Relaxed structures: Fm-3m Al(110) on Fm-3m K2Pt(110)

11 cells of Al(110) on 3 of K2Pt(110), with [3-3-2] along [1-1-2]; the film is strained by −1.6% and −1.6% in the plane and +1.8% along its normal. The learned potential PET-MAD placed the film on the substrate, for up to three pairs of terminations. DFT then relaxed up to 6 Å on each side of the interface, with the rest of the substrate held and the rest of the film rigid, and the same atoms of each slab alone.

The interface (Al99K54Pt27), relaxed in r2SCAN+rVV10:
180
Lattice="5.2999 7.4952 0 -10.5998 7.4952 0 0 0 50.4" pbc="T T F"
K -7.949 5.721 7.624
K -2.649 5.721 7.624
K 2.651 5.721 7.624
K -7.948 9.267 7.62
K -2.648 9.267 7.62
K 2.652 9.267 7.62
Pt -5.306 7.491 7.778
Pt -0.006 7.491 7.778
Pt 5.294 7.491 7.778
Pt -2.655 3.746 10.199
Pt 2.645 3.746 10.199
Pt -2.655 11.241 10.199
K -0.002 1.88 10.299
K -5.3 5.613 10.304
K 0.001 5.613 10.304
K -5.302 9.375 10.299
K -0.002 9.375 10.299
K -5.299 13.108 10.304
Pt 0 0 12.911
K -2.65 1.874 12.911
K -7.95 5.621 12.911
K -2.65 5.621 12.911
K 2.65 5.621 12.911
Pt -5.3 7.495 12.911
Pt 0 7.495 12.911
K -7.95 9.369 12.911
K -2.65 9.369 12.911
K 0 1.874 15.561
Pt -2.65 3.748 15.561
Pt 2.65 3.748 15.561
K -5.3 5.621 15.561
K 0 5.621 15.561
K -5.3 9.369 15.561
K 0 9.369 15.561
Pt -2.65 11.243 15.561
K -5.3 13.117 15.561
Pt 0 0 18.211
K -2.65 1.874 18.211
K -7.95 5.621 18.211
K -2.65 5.621 18.211
K 2.65 5.621 18.211
Pt -5.3 7.495 18.211
Pt 0 7.495 18.211
K -7.95 9.369 18.211
K -2.65 9.369 18.211
K 0 1.874 20.861
Pt -2.65 3.748 20.861
Pt 2.65 3.748 20.861
K -5.3 5.621 20.861
K 0 5.621 20.861
K -5.3 9.369 20.861
K 0 9.369 20.861
Pt -2.65 11.243 20.861
K -5.3 13.117 20.861
Pt 0 0 23.511
K -2.65 1.874 23.511
K -7.95 5.621 23.511
K -2.65 5.621 23.511
K 2.65 5.621 23.511
Pt -5.3 7.495 23.511
Pt 0 7.495 23.511
K -7.95 9.369 23.511
K -2.65 9.369 23.511
K -0.062 2.067 25.774
K -5.247 5.464 25.807
Pt -2.66 3.743 26.14
Pt 2.567 3.738 26.145
K -0.019 5.683 26.116
K 0.014 9.323 26.12
Pt -2.569 11.239 26.157
K -5.438 9.417 26.502
K -5.16 13.064 26.606
K -8.923 9.302 28.737
K -2.464 9.397 28.73
K 2.355 5.421 28.793
K -6.885 5.524 28.803
K -2.47 5.455 28.814
K 2.506 9.389 28.78
Pt -0.011 7.469 29.313
Pt -5.822 8.427 30.451
Pt -4.75 13.995 30.452
Al -0.188 6.091 31.286
Al 0.197 8.853 31.274
Al -0.989 0.716 31.353
Al -0.624 3.409 31.376
Al -4.641 4.027 31.395
Al -4.282 6.72 31.355
Al -7.935 7.46 31.353
Al -7.201 10.255 31.446
Al -3.874 9.553 31.538
Al -3.382 12.168 31.455
Al -6.701 12.875 31.533
Al 2.018 7.154 32.634
Al -1.998 7.781 32.643
Al -2.863 2.351 32.66
Al 1.547 4.457 32.72
Al -2.407 5.083 32.669
Al -1.524 10.477 32.724
Al 1.092 1.765 32.815
Al -6.368 5.67 32.819
Al -5.832 8.415 32.985
Al -4.747 14.013 32.988
Al -5.292 11.213 33.122
Al -0.221 6.127 34.142
Al 0.247 8.808 34.138
Al -0.704 3.419 34.187
Al -4.57 4.017 34.193
Al -4.093 6.721 34.217
Al 4.114 8.212 34.216
Al 3.613 5.49 34.304
Al -7.939 7.466 34.299
Al -3.595 9.444 34.306
Al -7.472 10.223 34.322
Al -3.11 12.205 34.324
Al 0.965 1.706 35.707
Al -2.889 2.364 35.654
Al 1.43 4.443 35.687
Al -2.388 5.074 35.654
Al -6.244 5.732 35.707
Al 1.922 7.159 35.663
Al -1.901 7.775 35.663
Al -1.408 10.49 35.687
Al -5.768 8.463 35.769
Al -5.291 11.215 35.799
Al -4.813 13.966 35.769
Al -0.712 3.379 37.172
Al -4.567 4.06 37.172
Al 3.624 5.423 37.172
Al -0.23 6.104 37.172
Al -4.085 6.785 37.172
Al -7.939 7.467 37.172
Al 4.106 8.148 37.172
Al 0.251 8.83 37.172
Al -3.603 9.511 37.172
Al -7.458 10.192 37.172
Al -3.121 12.236 37.172
Al 0.973 1.673 38.627
Al -2.882 2.354 38.627
Al 1.455 4.398 38.627
Al -2.4 5.08 38.627
Al -6.255 5.761 38.627
Al 1.936 7.124 38.627
Al -1.918 7.805 38.627
Al -5.773 8.487 38.627
Al -1.436 10.531 38.627
Al -5.291 11.212 38.627
Al -4.809 13.938 38.627
Al -0.711 3.373 40.026
Al -4.566 4.055 40.026
Al 3.625 5.417 40.026
Al -0.229 6.099 40.026
Al -4.084 6.78 40.026
Al -7.938 7.462 40.026
Al 4.107 8.143 40.026
Al 0.253 8.824 40.026
Al -3.602 9.506 40.026
Al -7.456 10.187 40.026
Al -3.12 12.231 40.026
Al 0.975 1.665 41.501
Al -2.88 2.346 41.501
Al 1.456 4.39 41.501
Al -2.398 5.072 41.501
Al -6.253 5.753 41.501
Al 1.938 7.116 41.501
Al -1.916 7.797 41.501
Al -5.771 8.479 41.501
Al -1.434 10.523 41.501
Al -5.289 11.204 41.501
Al -4.807 13.93 41.501
Al -0.712 3.366 42.863
Al -4.566 4.047 42.863
Al 3.624 5.41 42.863
Al -0.23 6.091 42.863
Al -4.085 6.773 42.863
Al -7.939 7.454 42.863
Al 4.106 8.136 42.863
Al 0.252 8.817 42.863
Al -3.603 9.498 42.863
Al -7.457 10.18 42.863
Al -3.121 12.224 42.863

The strained slab of Fm-3m Al(110) alone (Al99), relaxed in r2SCAN+rVV10:
99
Lattice="5.2999 7.4952 0 -10.5998 7.4952 0 0 0 25.6" pbc="T T F"
Al -0.714 3.378 7.104
Al -4.568 4.059 7.104
Al 3.623 5.422 7.104
Al -0.232 6.104 7.104
Al -4.086 6.785 7.104
Al -7.941 7.466 7.104
Al 4.104 8.148 7.104
Al 0.25 8.829 7.104
Al -3.605 9.511 7.104
Al -7.459 10.192 7.104
Al -3.123 12.236 7.104
Al 0.973 1.676 8.469
Al -2.882 2.357 8.469
Al 1.455 4.401 8.469
Al -2.4 5.083 8.469
Al -6.254 5.764 8.469
Al 1.936 7.127 8.469
Al -1.918 7.808 8.469
Al -5.773 8.489 8.469
Al -1.436 10.534 8.469
Al -5.291 11.215 8.469
Al -4.809 13.941 8.469
Al -0.713 3.381 9.914
Al -4.568 4.062 9.914
Al 3.623 5.425 9.914
Al -0.231 6.107 9.914
Al -4.086 6.788 9.914
Al -7.94 7.47 9.914
Al 4.105 8.151 9.914
Al 0.25 8.832 9.914
Al -3.604 9.513 9.914
Al -7.459 10.195 9.914
Al -3.122 12.239 9.914
Al 0.973 1.68 11.35
Al -2.881 2.362 11.35
Al 1.455 4.406 11.35
Al -2.399 5.087 11.35
Al -6.254 5.769 11.35
Al 1.937 7.131 11.35
Al -1.917 7.813 11.35
Al -5.772 8.494 11.35
Al -1.436 10.538 11.35
Al -5.29 11.22 11.35
Al -4.808 13.945 11.35
Al -0.713 3.386 12.795
Al -4.567 4.068 12.795
Al 3.624 5.43 12.795
Al -0.231 6.112 12.795
Al -4.085 6.793 12.795
Al -7.94 7.475 12.795
Al 4.106 8.156 12.795
Al 0.251 8.837 12.795
Al -3.603 9.519 12.795
Al -7.458 10.2 12.795
Al -3.122 12.244 12.795
Al 0.972 1.681 14.251
Al -2.882 2.362 14.251
Al 1.454 4.406 14.251
Al -2.4 5.088 14.251
Al -6.255 5.769 14.251
Al 1.936 7.132 14.251
Al -1.919 7.813 14.251
Al -5.773 8.494 14.251
Al -1.437 10.539 14.251
Al -5.291 11.22 14.251
Al -4.809 13.945 14.251
Al -0.711 3.381 15.65
Al -4.566 4.063 15.65
Al 3.625 5.425 15.65
Al -0.23 6.107 15.65
Al -4.084 6.788 15.65
Al -7.939 7.47 15.65
Al 4.107 8.151 15.65
Al 0.252 8.832 15.65
Al -3.602 9.514 15.65
Al -7.457 10.195 15.65
Al -3.12 12.239 15.65
Al 0.974 1.672 17.125
Al -2.88 2.354 17.125
Al 1.456 4.398 17.125
Al -2.398 5.079 17.125
Al -6.253 5.761 17.125
Al 1.938 7.123 17.125
Al -1.917 7.805 17.125
Al -5.771 8.486 17.125
Al -1.435 10.53 17.125
Al -5.289 11.212 17.125
Al -4.808 13.937 17.125
Al -0.712 3.374 18.487
Al -4.567 4.055 18.487
Al 3.624 5.418 18.487
Al -0.23 6.099 18.487
Al -4.085 6.781 18.487
Al -7.939 7.462 18.487
Al 4.106 8.143 18.487
Al 0.251 8.825 18.487
Al -3.603 9.506 18.487
Al -7.458 10.188 18.487
Al -3.121 12.232 18.487
